Relaxed structures: R-3 BaSnF6(01-12) on F-43m CdSe(110)

3 cells of BaSnF6(01-12) on 4 of CdSe(110), with [2-201] along [1-10]; the film is strained by +2.2% and −3.6% in the plane and +0.0% along its normal. The learned potential PET-MAD placed the film on the substrate, for up to three pairs of terminations. DFT then relaxed up to 6 Å on each side of the interface, with the rest of the substrate held and the rest of the film rigid, and the same atoms of each slab alone.

The strained slab of R-3 BaSnF6(01-12) alone (18 Ba, 108 F and 18 Sn atoms), relaxed in r2SCAN+rVV10:
144
Lattice="8.6421 0 0 0 12.2218 0 0 0 33.6" pbc="T T F"
F 3.326 1.808 7.102
F 6.207 5.883 7.103
F 0.445 9.958 7.103
F 0.563 1.644 8.005
F 3.444 5.718 8.005
F 6.324 9.792 8.005
F 5.506 3.529 8.348
F 8.387 7.603 8.347
F 2.625 11.677 8.347
Sn 2.388 1.372 8.716
Sn 5.269 5.446 8.716
Sn 8.149 9.52 8.716
Ba 6.676 1.309 8.989
Ba 0.915 5.383 8.989
Ba 3.795 9.457 8.989
F 2.421 3.286 9.328
F 5.301 7.36 9.328
F 8.182 11.434 9.329
F 4.134 1.343 9.735
F 7.015 5.417 9.736
F 1.253 9.49 9.735
F 8.452 3.203 10.242
F 2.691 7.277 10.242
F 5.572 11.35 10.242
F 1.629 1.019 10.52
F 4.509 5.093 10.52
F 7.39 9.166 10.52
F 5.995 2.93 11.181
F 0.234 7.004 11.181
F 3.115 11.077 11.181
F 7.691 0.969 11.541
F 1.93 5.044 11.54
F 4.81 9.117 11.541
Ba 3.427 2.855 11.968
Ba 6.307 6.929 11.968
Ba 0.546 11.003 11.968
Sn 7.75 2.878 12.063
Sn 1.989 6.952 12.063
Sn 4.87 11.026 12.063
F 4.963 0.711 12.545
F 7.844 4.785 12.546
F 2.083 8.859 12.545
F 0.879 2.784 12.909
F 3.76 6.859 12.908
F 6.64 10.932 12.909
F 2.38 0.617 13.41
F 5.261 4.691 13.41
F 8.142 8.764 13.41
F 7.011 2.553 13.851
F 1.25 6.627 13.851
F 4.13 10.7 13.851
F 8.515 0.365 14.32
F 2.753 4.439 14.32
F 5.634 8.513 14.32
F 4.427 2.476 14.708
F 7.308 6.55 14.708
F 1.546 10.624 14.708
Sn 1.637 0.309 15.215
Ba 5.957 0.311 15.214
Ba 0.196 4.385 15.214
Sn 4.518 4.383 15.215
Ba 3.077 8.459 15.214
Sn 7.398 8.456 15.215
F 1.722 2.215 15.72
F 4.603 6.289 15.72
F 7.483 10.363 15.72
F 3.402 0.258 16.109
F 6.282 4.332 16.109
F 0.521 8.406 16.109
F 7.781 2.144 16.578
F 2.02 6.218 16.578
F 4.9 10.292 16.578
F 0.889 0.006 17.02
F 3.77 4.08 17.02
F 6.651 8.154 17.02
F 5.274 1.892 17.488
F 8.154 5.966 17.488
F 2.393 10.04 17.488
F 1.186 4.003 17.876
F 4.066 8.077 17.876
F 6.947 12.151 17.876
Ba 2.716 1.838 18.382
Sn 7.038 1.836 18.383
Sn 1.276 5.91 18.383
Ba 5.597 5.912 18.382
Sn 4.157 9.984 18.383
Ba 8.478 9.986 18.382
F 7.123 3.743 18.889
F 1.362 7.817 18.889
F 4.242 11.89 18.889
F 0.16 1.785 19.277
F 3.041 5.859 19.277
F 5.922 9.933 19.277
F 4.54 3.671 19.746
F 7.421 7.745 19.746
F 1.659 11.819 19.746
F 6.29 1.533 20.188
F 0.529 5.607 20.188
F 3.409 9.681 20.188
F 2.033 3.419 20.657
F 4.913 7.493 20.657
F 7.794 11.567 20.657
F 3.707 1.426 21.056
F 6.588 5.5 21.056
F 0.826 9.573 21.056
Sn 3.796 3.338 21.53
Sn 6.677 7.412 21.53
Sn 0.915 11.486 21.53
Ba 8.125 3.368 21.639
Ba 2.363 7.442 21.639
Ba 5.244 11.516 21.639
F 0.965 1.175 22.053
F 3.846 5.249 22.053
F 6.727 9.323 22.053
F 5.549 3.283 22.421
F 8.43 7.357 22.421
F 2.669 11.431 22.421
F 7.03 1.126 23.102
F 1.268 5.2 23.102
F 4.149 9.274 23.102
F 3.078 3.014 23.345
F 5.959 7.088 23.345
F 0.198 11.162 23.345
F 4.528 0.801 23.885
F 7.409 4.875 23.885
F 1.647 8.948 23.885
F 0.487 2.929 24.299
F 3.368 7.003 24.299
F 6.249 11.077 24.299
Ba 1.992 0.838 24.625
Ba 4.872 4.912 24.625
Ba 7.753 8.986 24.625
Sn 6.272 0.772 24.913
Sn 0.511 4.846 24.913
Sn 3.392 8.92 24.913
F 6.008 2.69 25.285
F 0.247 6.764 25.285
F 3.128 10.838 25.285
F 8.103 0.51 25.622
F 2.342 4.584 25.622
F 5.223 8.658 25.622
F 5.317 0.325 26.519
F 8.197 4.399 26.519
F 2.436 8.472 26.519
